Relaxed structures: P4/nmm TaMoN(001) on Fm-3m Cu(100)

5 cells of TaMoN(001) on 8 of Cu(100), with [2-10] along [001]; the film is strained by +3.9% and +3.9% in the plane and −2.2% along its normal. The learned potential PET-MAD placed the film on the substrate, for up to three pairs of terminations. DFT then relaxed up to 6 Å on each side of the interface, with the rest of the substrate held and the rest of the film rigid, and the same atoms of each slab alone.

The interface (56 Cu, 20 Mo, 20 N and 20 Ta atoms), relaxed in r2SCAN+rVV10:
116
Lattice="5.0479 5.0479 0 -5.0479 5.0479 0 0 0 40.32" pbc="T T F"
Cu 0 2.523 7.173
Cu -2.524 5.047 7.173
Cu 0 5.047 7.173
Cu 2.524 5.047 7.173
Cu -2.524 7.571 7.173
Cu 0 7.571 7.173
Cu 2.524 7.571 7.173
Cu 0 10.095 7.173
Cu 1.261 1.261 8.891
Cu -1.263 3.784 8.891
Cu 1.261 3.784 8.891
Cu 3.785 3.785 8.891
Cu -1.263 6.308 8.891
Cu 1.261 6.308 8.891
Cu 3.785 6.308 8.891
Cu 1.261 8.832 8.891
Cu 0.001 0.001 10.669
Cu -2.523 2.525 10.669
Cu 0.001 2.525 10.669
Cu 2.525 2.525 10.669
Cu -2.523 5.049 10.669
Cu 0.001 5.049 10.669
Cu 2.525 5.049 10.669
Cu 0.001 7.573 10.669
Cu -1.262 1.262 12.422
Cu 1.262 1.262 12.422
Cu -3.786 3.786 12.422
Cu -1.262 3.786 12.422
Cu 1.262 3.786 12.422
Cu 3.786 3.786 12.422
Cu -1.262 6.31 12.422
Cu 1.262 6.31 12.422
Cu 0.007 2.542 14.187
Cu -5.029 5.04 14.187
Cu 2.518 5.028 14.187
Cu -2.518 5.066 14.196
Cu -0.019 5.053 14.196
Cu -2.505 7.565 14.197
Cu -0.006 7.552 14.196
Cu 2.505 7.578 14.187
Cu -1.261 1.261 15.851
Cu -3.786 3.785 15.968
Cu -1.279 3.839 15.975
Cu 1.263 3.784 15.968
Cu -3.731 6.326 15.977
Cu 1.208 6.291 15.973
Cu -1.244 8.778 15.976
Cu -1.262 6.308 16.118
Cu -2.483 2.517 17.602
Cu -0.005 2.482 17.606
Cu 2.529 5.087 17.602
Cu 5.008 5.051 17.606
Cu 2.53 2.581 17.875
Cu -0.004 4.989 17.871
Cu -2.581 5.051 17.875
Cu 0.059 7.564 17.872
N 2.762 3.262 19.946
N -0.227 4.28 19.945
N -3.271 5.266 19.945
N 0.76 7.325 19.946
N 3.791 6.294 20.014
Ta 0.768 2.22 20.152
Ta -2.229 3.272 20.152
Ta 1.766 5.319 20.152
Ta -1.256 6.296 20.153
Ta -0.281 9.318 20.153
Mo 2.775 3.263 22.055
Mo -0.239 4.278 22.055
Mo -3.273 5.278 22.055
Mo 3.791 6.295 22.087
Mo 0.76 7.311 22.055
Mo 0.765 2.256 23.493
Mo -2.266 3.268 23.493
Mo 1.77 5.284 23.493
Mo -1.256 6.294 23.491
Mo -0.247 9.321 23.493
Ta 2.783 3.267 25.311
Ta -0.246 4.276 25.311
Ta -3.275 5.286 25.311
Ta 3.793 6.295 25.311
Ta 0.764 7.305 25.311
N 0.764 2.256 25.647
N -2.265 3.265 25.647
N 1.773 5.284 25.647
N -1.256 6.294 25.647
N -0.246 9.323 25.647
N 2.782 3.266 27.504
N -0.247 4.276 27.504
N -3.275 5.285 27.504
N 3.792 6.295 27.504
N 0.763 7.304 27.504
Ta 0.764 2.257 27.84
Ta -2.265 3.267 27.84
Ta 1.773 5.286 27.84
Ta -1.256 6.295 27.84
Ta -0.246 9.324 27.84
Mo 2.777 3.261 29.65
Mo -0.252 4.271 29.65
Mo -3.28 5.28 29.65
Mo 3.786 6.29 29.65
Mo 0.758 7.3 29.65
Mo 0.76 2.252 31.092
Mo -2.269 3.261 31.092
Mo 1.769 5.28 31.092
Mo -1.259 6.29 31.092
Mo -0.25 9.319 31.092
Ta 2.778 3.26 32.869
Ta -0.251 4.269 32.869
Ta -3.279 5.279 32.869
Ta 3.788 6.288 32.869
Ta 0.759 7.298 32.869
N 0.759 2.248 33.24
N -2.27 3.258 33.24
N 1.769 5.277 33.24
N -1.26 6.287 33.24
N -0.251 9.315 33.24

The strained slab of P4/nmm TaMoN(001) alone (20 Mo, 20 N and 20 Ta atoms), relaxed in r2SCAN+rVV10:
60
Lattice="5.0479 5.0479 0 -5.0479 5.0479 0 0 0 26.88" pbc="T T F"
N 2.784 3.265 6.74
N -0.245 4.274 6.741
N -3.273 5.284 6.741
N 3.793 6.294 6.741
N 0.765 7.303 6.741
Ta 0.766 2.258 7.117
Ta -2.263 3.266 7.117
Ta 1.775 5.286 7.117
Ta -1.254 6.295 7.117
Ta -0.245 9.324 7.117
Mo 2.784 3.266 8.897
Mo -0.245 4.275 8.897
Mo -3.273 5.285 8.897
Mo 3.794 6.295 8.897
Mo 0.765 7.304 8.897
Mo 0.765 2.257 10.356
Mo -2.263 3.267 10.356
Mo 1.775 5.286 10.356
Mo -1.254 6.295 10.356
Mo -0.244 9.324 10.356
Ta 2.785 3.268 12.176
Ta -0.244 4.277 12.176
Ta -3.273 5.287 12.176
Ta 3.794 6.296 12.176
Ta 0.766 7.306 12.176
N 0.765 2.257 12.511
N -2.264 3.266 12.511
N 1.775 5.285 12.511
N -1.254 6.295 12.511
N -0.244 9.324 12.511
N 2.784 3.267 14.368
N -0.245 4.277 14.368
N -3.273 5.287 14.368
N 3.793 6.296 14.368
N 0.765 7.306 14.368
Ta 0.765 2.258 14.705
Ta -2.263 3.268 14.705
Ta 1.775 5.287 14.705
Ta -1.254 6.297 14.705
Ta -0.244 9.325 14.705
Mo 2.779 3.262 16.514
Mo -0.25 4.272 16.514
Mo -3.279 5.282 16.514
Mo 3.788 6.291 16.514
Mo 0.76 7.301 16.514
Mo 0.762 2.253 17.957
Mo -2.267 3.262 17.957
Mo 1.771 5.282 17.957
Mo -1.258 6.291 17.957
Mo -0.248 9.32 17.957
Ta 2.78 3.261 19.734
Ta -0.249 4.27 19.734
Ta -3.278 5.28 19.734
Ta 3.789 6.289 19.734
Ta 0.761 7.299 19.734
N 0.761 2.25 20.105
N -2.268 3.259 20.105
N 1.77 5.278 20.105
N -1.258 6.288 20.105
N -0.249 9.317 20.105
